Relaxed structures from a DFT study of randomly placed Cl atoms on N sites in W2N (I41/amd); 12.0 per 100 lattice sites, or 36% of the N sites

They can include metastable forms, forms that only their symmetry keeps from distorting, and reference structures, such as a clean host or a free molecule. Many lattices were held, and may come from another functional. Learned potentials proposed many of the starting structures, and made any amorphous part.

A periodic cell (23 Cl, 41 N and 128 W atoms), relaxed in PBEsol with the lattice free:
192
Lattice="-7.098 -11.8899 -4.423 11.4489 -7.0878 -3.9177 2.5003 -6.5329 11.3739" pbc="T T T"
W 2.261 -15.866 -6.155
W 4.736 -14.052 -5.771
W 0.33 -13.714 -5.644
Cl 3.19 -18.091 -5.373
W -2.515 -13.704 -4.812
W 4.449 -16.159 -4.385
N -2.272 -11.617 -4.377
N 6.274 -17.127 -4.33
W 6.87 -14.22 -4.288
W 2.36 -14.101 -4.289
N 7.12 -12.186 -4.289
W -0.204 -11.327 -4.183
W 9.492 -7.917 -4.096
W 0.042 -15.835 -4.028
W 9.113 -12.469 -3.93
W -5.006 -11.319 -3.918
N 1.862 -11.312 -3.948
W 3.782 -11.715 -3.715
Cl 1.39 -17.553 -3.104
N 6.888 -9.916 -2.908
N 6.408 -19.259 -2.794
W -4.507 -13.848 -2.804
W -0.199 -13.641 -2.781
W 8.978 -9.919 -2.77
W 4.919 -9.593 -2.832
W -2.171 -15.736 -2.691
N -2.349 -13.69 -2.66
W 4.208 -19.698 -2.57
W 4.362 -14.208 -2.628
W 6.436 -16.14 -2.358
W 6.494 -12.052 -2.417
W -0.405 -9.398 -2.425
W 11.505 -8.225 -2.359
W 7.142 -7.822 -2.39
N 6.339 -14.117 -2.251
W -2.637 -11.604 -2.335
N -2.542 -9.393 -2.322
W -4.682 -9.279 -2.308
N 1.805 -13.539 -2.197
W 1.937 -7.408 -2.156
W -2.457 -7.318 -2.016
W 2.07 -15.57 -1.883
W 1.559 -11.449 -1.924
N 1.632 -9.391 -1.911
Cl 1.793 -4.075 -1.816
Cl 7.429 -5.53 -1.52
W 4.336 -17.055 -1.27
W 8.772 -12.187 -1.251
Cl 4.407 -4.913 -1.203
W 4.401 -7.391 -1.106
W -4.932 -11.997 -0.881
W 4.071 -11.383 -0.935
W 6.676 -18.946 -0.782
W -0.498 -15.807 -0.773
Cl -0.062 -18.227 -0.667
N -4.625 -14.326 -0.693
W 6.732 -9.864 -0.7
N 4.541 -9.405 -0.728
N 4.6 -19.001 -0.616
W 7.553 -14.286 -0.593
N -0.391 -13.801 -0.645
W 9.296 -8.45 -0.569
W -2.634 -14.007 -0.531
W -0.75 -11.857 -0.516
W 11.95 -9.702 -0.375
N -0.344 -5.123 -0.374
W -0.033 -3.025 -0.351
W 4.782 -21.03 -0.283
Cl 4.319 -13.619 -0.304
W 0.126 -7.092 -0.275
W -3.077 -9.7 -0.228
W 1.779 -13.372 -0.06
Cl -0.732 -9.377 -0.072
W 2.553 -9.153 0.019
W 2.61 -18.413 0.16
Cl 9.822 -10.623 0.271
W 2.641 -4.143 0.384
W 6.69 -16.642 0.532
Cl 9.825 -13.599 0.541
W 6.276 -12.269 0.56
W 2.575 -6.723 0.938
Cl 5.585 -6.473 0.938
W 1.735 -15.978 1.059
W -2.534 -16.164 1.244
W -2.876 -12.057 1.213
W 7.345 -8.127 1.233
W 7.072 -20.712 1.329
W -2.131 -7.586 1.311
W 5.005 -18.579 1.408
N -0.326 -16.055 1.392
Cl 0.519 -11.232 1.439
W 5.013 -9.789 1.379
W 1.305 -20.46 1.451
Cl 4.112 -15.494 1.489
W -4.762 -14.16 1.457
W -0.395 -13.969 1.467
N 9.369 -8.206 1.475
W 2.845 -11.337 1.667
W 0.222 -5.101 1.664
N -0.486 -3.185 1.668
N 5.066 -20.619 1.776
W -0.371 -18.138 1.788
N -0.191 -7.206 1.901
W 4.705 -22.599 2.075
W 7.114 -14.686 2.132
N 4.939 -11.673 2.143
W 0.784 -9.001 2.122
Cl 7.915 -11.806 2.204
W 2.809 -17.969 2.735
W 4.749 -13.574 2.685
W -2.735 -9.832 2.711
W 7.333 -18.281 3.018
W 1.884 -13.875 2.993
W 9.52 -13.412 3.046
N -1.786 -11.653 3.023
Cl 10.626 -10.867 2.996
N 2.918 -6.578 2.956
W 2.506 -4.536 2.982
N 1.855 -16.047 3.151
W -2.4 -13.719 3.242
W 3.135 -8.649 3.179
Cl 6.58 -24.63 3.267
Cl 2.768 -20.38 3.3
W -2.568 -18.094 3.347
W 5.297 -16.429 3.261
N 7.151 -20.31 3.447
N -2.39 -15.902 3.434
W -4.42 -15.792 3.39
W 9.052 -8.849 3.423
W -0.224 -15.864 3.527
N 2.272 -11.931 3.516
W 6.249 -8.717 3.536
W 7.107 -22.409 3.703
N 7.271 -16.211 3.681
W 0.139 -11.752 3.665
W 0.967 -6.798 3.711
W 5.037 -20.135 3.822
W 9.28 -15.901 3.82
W 4.67 -6.125 3.88
W 4.313 -11.036 4.01
Cl 6.588 -10.845 4.515
Cl -1.538 -9.338 4.733
Cl 1.672 -18.266 4.818
Cl 6.725 -13.683 5.044
Cl 12.559 -12.373 4.989
N 2.977 -9.751 5.012
W 0.935 -9.36 4.962
W 9.656 -18.573 5.112
W -0.63 -18.073 5.06
W 2.387 -15.951 5.145
W -0.053 -13.832 5.143
W -2.344 -11.597 5.078
W 4.257 -13.961 5.203
N 2.148 -13.884 5.15
W 9.673 -10.891 5.189
W 10.464 -13.685 5.313
W 0.704 -4.91 5.278
N -2.738 -17.891 5.424
W 4.577 -17.913 5.394
N -2.204 -13.676 5.358
W -2.291 -15.813 5.534
Cl 7.451 -18.154 5.561
W 2.299 -11.792 5.552
W 4.468 -8.351 5.645
W 6.696 -15.938 5.717
N 6.476 -8.242 5.724
N 2.535 -4.394 5.712
W 2.694 -6.493 6.167
W 9.563 -15.8 6.457
W 7.406 -11.024 6.829
W 0.316 -7.575 6.78
W 0.067 -16.04 6.925
W 0.122 -11.493 6.935
N 8.991 -13.911 6.954
N -0.287 -9.498 7.042
N 4.721 -9.794 7.071
N -0.02 -13.754 7.245
N 5.051 -13.746 7.202
W 4.396 -11.802 7.16
W 2.596 -9.518 7.201
W 4.393 -15.793 7.304
W 2.051 -13.899 7.261
W -2.116 -13.517 7.466
W 9.586 -12.078 7.501
W 7.041 -13.577 7.6
W 6.227 -8.514 7.912
W 2.079 -7.553 8.822
W 2.293 -11.816 8.904
W 8.167 -9.866 8.93
N 0.261 -11.645 9.057
W 0.366 -9.46 9.14
W 4.479 -8.082 10.007

A periodic cell (23 Cl, 41 N and 128 W atoms), relaxed in PBEsol with the lattice free:
192
Lattice="-10.3719 -4.4567 8.6081 -9.0082 4.4368 -7.161 0.6541 -13.2761 -7.8452" pbc="T T T"
W -8.704 -8.975 -13.175
W -6.583 -8.898 -11.489
W -10.752 -8.555 -11.533
W -8.766 -6.451 -11.33
N -6.715 -6.697 -11.075
W -4.597 -11.037 -11.034
W -13.062 -9.059 -9.772
W -8.714 -8.8 -9.652
W -4.541 -8.813 -9.672
W -10.602 -10.781 -9.574
N -6.624 -8.794 -9.364
N -10.877 -8.878 -9.313
W -10.79 -6.844 -9.288
W -8.842 -4.569 -9.275
N -6.761 -4.496 -9.315
W -6.666 -10.977 -9.08
W -6.615 -6.653 -8.987
N -11.001 -4.824 -8.943
W -6.832 -2.375 -8.939
W -2.267 -11.235 -8.836
W -11.31 -2.975 -8.104
N -9.478 0.189 -7.711
W -8.831 2.159 -7.677
W -4.532 -10.965 -7.561
N -8.709 -9.039 -7.521
W -13.079 -7.232 -7.493
W -9.038 -1.735 -7.513
W -8.576 -11.066 -7.355
Cl -13.247 -9.747 -7.448
W -8.71 -6.813 -7.372
Cl -4.085 -8.611 -7.312
W -6.66 0.053 -7.303
W -2.421 -13.141 -7.209
W -6.641 -8.785 -7.227
W -4.418 -6.147 -7.232
N -8.898 -4.803 -7.19
W -6.806 -4.473 -7.162
W -6.376 -13.272 -7.134
N -9.506 -12.976 -7.134
N -4.384 -12.939 -7.094
W -10.798 -8.521 -6.981
W -11.442 -0.152 -7.038
W -1.826 -7.81 -6.874
W -11.101 -5.472 -6.88
W -11.428 -13.283 -6.259
W -16.602 -13.4 -6.168
N -13.469 -12.931 -6.196
W -1.432 -10.475 -6.224
W -14.799 -11.194 -6.136
Cl -10.932 -10.739 -5.865
W -13.459 -5.285 -5.834
N -4.505 -10.576 -5.602
W -11.112 -2.787 -5.592
N -9.119 -2.636 -5.554
W -7.048 -2.026 -5.612
W -11.273 2.223 -5.564
N -9.193 2.209 -5.588
N -13.923 -7.339 -5.507
W -6.543 -6.604 -5.496
W -9.145 0.146 -5.534
W -7.01 2.128 -5.497
W -6.558 -10.832 -5.368
W -8.57 -8.667 -5.372
W -8.671 -13.413 -5.257
W -4.132 -14.055 -5.238
N -8.571 -6.699 -5.176
W -4.817 -4.19 -5.237
N -5 -2.04 -5.218
W -9.045 -4.706 -5.118
W -4.614 -8.592 -5.006
W -2.481 -6.357 -5.013
N -4.527 -6.308 -4.997
W -4.981 0.112 -4.982
W -11.913 -7.65 -4.903
W -16.987 -11.347 -4.575
W -14.708 -9.11 -4.636
W -14.566 -13.161 -4.313
N -2.057 -10.984 -4.314
W -6.284 -13.117 -4.229
N -13.862 -11.158 -4.219
W -11.322 -5.183 -4.181
Cl -2.575 -2.017 -4.165
W -11.449 -0.23 -4.248
Cl -12.972 -2.129 -4.032
Cl -8.533 -10.462 -3.871
W -2.094 -8.9 -3.868
W -4.136 -11.135 -3.762
W -12.111 -10.317 -3.828
W -10.954 -13.216 -3.74
W -6.979 -4.062 -3.647
W -7.276 0.065 -3.617
N -11.637 1.618 -3.56
W -6.534 -8.933 -3.469
Cl -14.433 -4.731 -3.547
W -9.216 -2.055 -3.548
N -7.139 -2.015 -3.466
W -9.397 2.137 -3.413
N -7.286 2.223 -3.408
W -5.025 -1.914 -3.171
W -9.313 -15.47 -3.144
W -9.183 -7.015 -3.139
W -0.447 -6.604 -3.118
Cl -6.648 -6.364 -3.069
N -2.387 -6.912 -2.989
W -16.714 -9.141 -2.922
W -4.358 -6.912 -2.785
Cl -16.664 -6.749 -2.827
W -13.582 1.282 -2.744
N -11.86 -11.853 -2.551
Cl -12.688 -6.775 -2.568
W -16.374 -3.437 -2.601
W -14.935 -10.979 -2.526
N -6.093 -13.498 -2.288
Cl -2.051 -0.005 -2.253
Cl -11.361 -14.965 -2.192
Cl -2.598 -4.109 -2.234
W -8.098 -13.344 -2.079
W -10.023 -11.124 -2.064
W -10.892 -8.656 -2.147
Cl -10.905 -1.247 -2.06
W -6.141 -11.423 -1.969
W -9.169 -4.732 -1.916
Cl -11.524 -4.089 -1.927
W -4.237 -9.362 -1.776
W -4.943 -4.153 -1.753
N -7.194 -4.115 -1.603
W -14.19 -1.641 -1.601
N -6.231 -9.399 -1.497
W -5.109 0.101 -1.471
N -7.169 0.162 -1.466
W -14.767 -6.137 -1.378
W -7.284 -2.062 -1.319
W -9.156 0.193 -1.251
W -8.236 -9.313 -1.224
W -12.791 -10.889 -1.019
W -18.54 -4.31 -0.982
W -3.05 -2.031 -1.037
W -7.655 -6.793 -0.797
N -16.568 -4.92 -0.762
W -7.834 -15.52 -0.721
Cl -12.507 0.839 -0.666
Cl -12.57 -13.179 -0.504
W -15.103 -8.907 -0.537
Cl -12.642 -8.603 -0.525
Cl -9.816 -13.004 -0.419
W -16.913 -1.95 -0.414
N -17.139 0.135 -0.384
W -14.811 -3.817 -0.324
W -15.165 0.303 -0.275
W -4.539 -6.299 -0.246
W -12.448 -5.535 -0.153
W -12.296 -2.584 -0.005
W -9.838 -7.427 0.152
N -5.363 -4.412 0.278
Cl -9.856 -4.084 0.392
W -5.102 -2.379 0.396
W -10.252 -10.696 0.532
W -7.369 -4.263 0.471
W -9.291 -1.756 0.549
W -6.7 -11.487 0.645
W -9.922 -16.009 0.708
Cl -5.975 -7.846 1.011
W -8.092 -13.523 1.262
W -7.999 -9.309 1.306
W -15.068 -6.79 1.348
W -14.785 -1.646 1.361
N -14.142 -8.657 1.481
N -10.041 -8.964 1.574
N -15.119 -4.717 1.571
N -8.736 -11.358 1.77
W -12.149 -9.122 1.845
W -13.198 -4.219 1.771
W -7.734 -6.542 2.083
N -9.688 -6.398 2.138
W -11.637 -6.407 2.247
N -9.795 -14.578 2.337
W -5.351 -4.726 2.325
W -7.279 -2.338 2.282
W -11.391 -2.26 2.386
N -5.237 -2.724 2.49
N -9.316 -2.273 2.736
W -9.407 -4.386 2.835
W -10.111 -12.48 3.093
W -9.591 -9.728 3.446
Cl -14.002 -2.212 3.669
W -11.726 -4.465 4.013
W -7.214 -5.09 4.179
W -11.677 -8.498 4.332
W -9.673 -6.703 4.334
Cl -6.908 -2.738 4.741
W -10.012 -4.59 6.104
N -10.327 -4.69 8.266

A periodic cell (23 Cl, 41 N and 128 W atoms), relaxed in PBEsol with the lattice free:
192
Lattice="-10.3673 -4.455 8.5864 -9.0241 4.4466 -7.1609 0.6545 -13.2906 -7.8348" pbc="T T T"
W -8.715 -8.98 -13.175
W -6.603 -8.885 -11.491
W -10.763 -8.559 -11.531
W -8.79 -6.453 -11.323
N -6.748 -6.698 -11.083
W -4.614 -11.029 -11.034
W -13.065 -9.06 -9.777
W -8.728 -8.804 -9.663
W -4.56 -8.82 -9.683
W -10.62 -10.796 -9.569
N -6.639 -8.791 -9.361
N -10.881 -8.899 -9.304
W -10.822 -6.873 -9.267
W -8.867 -4.575 -9.27
N -6.785 -4.497 -9.308
W -6.687 -10.97 -9.072
W -6.651 -6.651 -8.993
N -11.023 -4.831 -8.948
W -6.849 -2.38 -8.928
W -2.271 -11.242 -8.804
Cl -11.917 -12.389 -8.471
W -11.331 -2.974 -8.101
N -9.482 0.192 -7.72
W -8.831 2.16 -7.69
W -4.544 -10.957 -7.557
N -8.722 -9.021 -7.527
W -13.071 -7.251 -7.49
W -9.057 -1.734 -7.508
W -8.589 -11.034 -7.357
Cl -13.198 -9.747 -7.443
W -8.729 -6.827 -7.358
Cl -4.092 -8.599 -7.327
W -6.664 0.054 -7.298
W -2.434 -13.155 -7.207
W -6.648 -8.775 -7.221
W -4.458 -6.152 -7.216
N -8.922 -4.81 -7.182
W -6.829 -4.479 -7.154
W -6.387 -13.261 -7.138
N -9.518 -12.95 -7.125
N -4.397 -12.932 -7.101
W -11.447 -0.147 -7.036
W -10.812 -8.646 -6.93
W -1.826 -7.83 -6.881
W -11.11 -5.471 -6.894
W -11.41 -13.34 -6.278
W -16.604 -13.401 -6.197
N -13.462 -12.96 -6.183
W -14.81 -11.216 -6.17
W -1.439 -10.504 -6.232
W -13.449 -5.286 -5.834
Cl -11.103 -10.848 -5.607
N -4.516 -10.569 -5.602
W -11.134 -2.784 -5.587
W -7.061 -2.019 -5.608
W -11.271 2.236 -5.594
N -9.192 2.22 -5.602
N -13.939 -7.327 -5.517
W -6.559 -6.597 -5.476
N -9.139 -2.635 -5.548
W -9.157 0.158 -5.54
W -7.014 2.14 -5.505
W -6.571 -10.833 -5.351
W -8.572 -8.671 -5.364
W -4.135 -14.062 -5.253
W -8.65 -13.434 -5.275
N -8.587 -6.7 -5.172
W -4.831 -4.189 -5.22
N -5.011 -2.034 -5.211
W -9.08 -4.711 -5.114
W -4.629 -8.589 -5.007
W -2.477 -6.38 -5.015
N -4.526 -6.307 -4.988
W -4.987 0.117 -4.976
W -11.937 -7.663 -4.905
W -14.746 -9.089 -4.671
W -17.007 -11.34 -4.608
W -14.597 -13.16 -4.346
N -13.907 -11.117 -4.278
N -2.058 -10.999 -4.303
W -6.272 -13.129 -4.229
W -11.345 -5.155 -4.173
W -11.451 -0.207 -4.242
Cl -12.988 -2.103 -4.027
Cl -8.553 -10.456 -3.868
W -2.09 -8.917 -3.871
W -10.875 -13.319 -3.761
W -4.128 -11.145 -3.771
W -7.003 -4.048 -3.658
W -12.318 -10.095 -3.617
Cl -14.427 -4.743 -3.556
W -7.295 0.081 -3.625
N -11.656 1.664 -3.598
W -9.236 -2.033 -3.549
N -7.158 -1.998 -3.464
W -6.532 -8.929 -3.449
W -9.409 2.148 -3.427
N -7.298 2.24 -3.415
W -9.298 -15.482 -3.159
W -5.041 -1.905 -3.168
W -9.177 -7.004 -3.13
W -0.45 -6.621 -3.113
Cl -6.628 -6.327 -3.056
N -2.387 -6.932 -2.99
W -16.736 -9.142 -2.933
W -4.359 -6.926 -2.781
Cl -16.677 -6.751 -2.837
W -13.572 1.303 -2.781
N -11.765 -11.856 -2.724
W -14.934 -10.96 -2.57
W -16.373 -3.448 -2.617
Cl -12.675 -6.76 -2.534
N -6.076 -13.521 -2.286
Cl -2.037 -0.026 -2.253
Cl -11.346 -15.011 -2.175
Cl -2.601 -4.114 -2.231
W -8.08 -13.356 -2.08
W -10.911 -8.589 -2.051
Cl -10.93 -1.229 -2.052
W -6.12 -11.442 -1.986
W -10.033 -11.101 -2.049
W -9.18 -4.741 -1.923
Cl -11.521 -4.076 -1.926
W -4.227 -9.388 -1.788
W -4.951 -4.149 -1.787
N -7.221 -4.067 -1.619
W -14.19 -1.662 -1.615
N -6.219 -9.431 -1.487
W -5.121 0.12 -1.479
N -7.186 0.189 -1.479
W -14.774 -6.157 -1.38
W -7.295 -2.031 -1.317
W -9.179 0.219 -1.265
W -8.235 -9.329 -1.226
W -12.798 -10.899 -1.1
W -18.541 -4.315 -0.999
W -3.054 -2.029 -1.049
W -7.62 -6.826 -0.825
N -16.572 -4.927 -0.776
W -7.821 -15.533 -0.733
Cl -12.576 -13.16 -0.576
Cl -9.824 -13.021 -0.451
W -15.122 -8.909 -0.548
Cl -12.671 -8.633 -0.488
W -16.907 -1.949 -0.44
N -17.126 0.145 -0.431
W -14.813 -3.83 -0.339
W -15.153 0.302 -0.295
W -4.546 -6.278 -0.243
W -12.44 -5.554 -0.156
W -12.307 -2.576 -0.01
W -9.806 -7.42 0.151
N -5.364 -4.394 0.243
W -7.366 -4.28 0.44
Cl -9.847 -4.086 0.384
W -5.106 -2.365 0.366
W -10.252 -10.706 0.509
W -9.313 -1.738 0.525
W -6.69 -11.484 0.611
W -9.914 -16.03 0.692
Cl -5.956 -7.875 0.998
W -8.096 -13.504 1.235
W -7.999 -9.317 1.3
W -15.078 -6.797 1.335
W -14.792 -1.647 1.342
N -14.158 -8.669 1.492
N -10.045 -8.977 1.561
N -15.118 -4.721 1.555
N -8.742 -11.365 1.758
W -13.193 -4.239 1.758
W -12.149 -9.121 1.855
W -7.701 -6.552 2.065
N -9.66 -6.412 2.122
W -11.615 -6.413 2.234
W -7.272 -2.333 2.238
N -9.797 -14.591 2.331
W -5.325 -4.721 2.28
W -11.365 -2.304 2.369
N -5.227 -2.718 2.46
N -9.293 -2.304 2.712
W -9.38 -4.408 2.826
W -10.118 -12.501 3.062
W -9.588 -9.748 3.438
Cl -13.998 -2.199 3.654
W -11.705 -4.474 4.002
W -7.185 -5.099 4.159
W -11.666 -8.507 4.324
W -9.648 -6.719 4.319
Cl -12.938 -6.484 4.402
Cl -6.891 -2.743 4.692
W -9.987 -4.61 6.082
N -10.31 -4.694 8.239
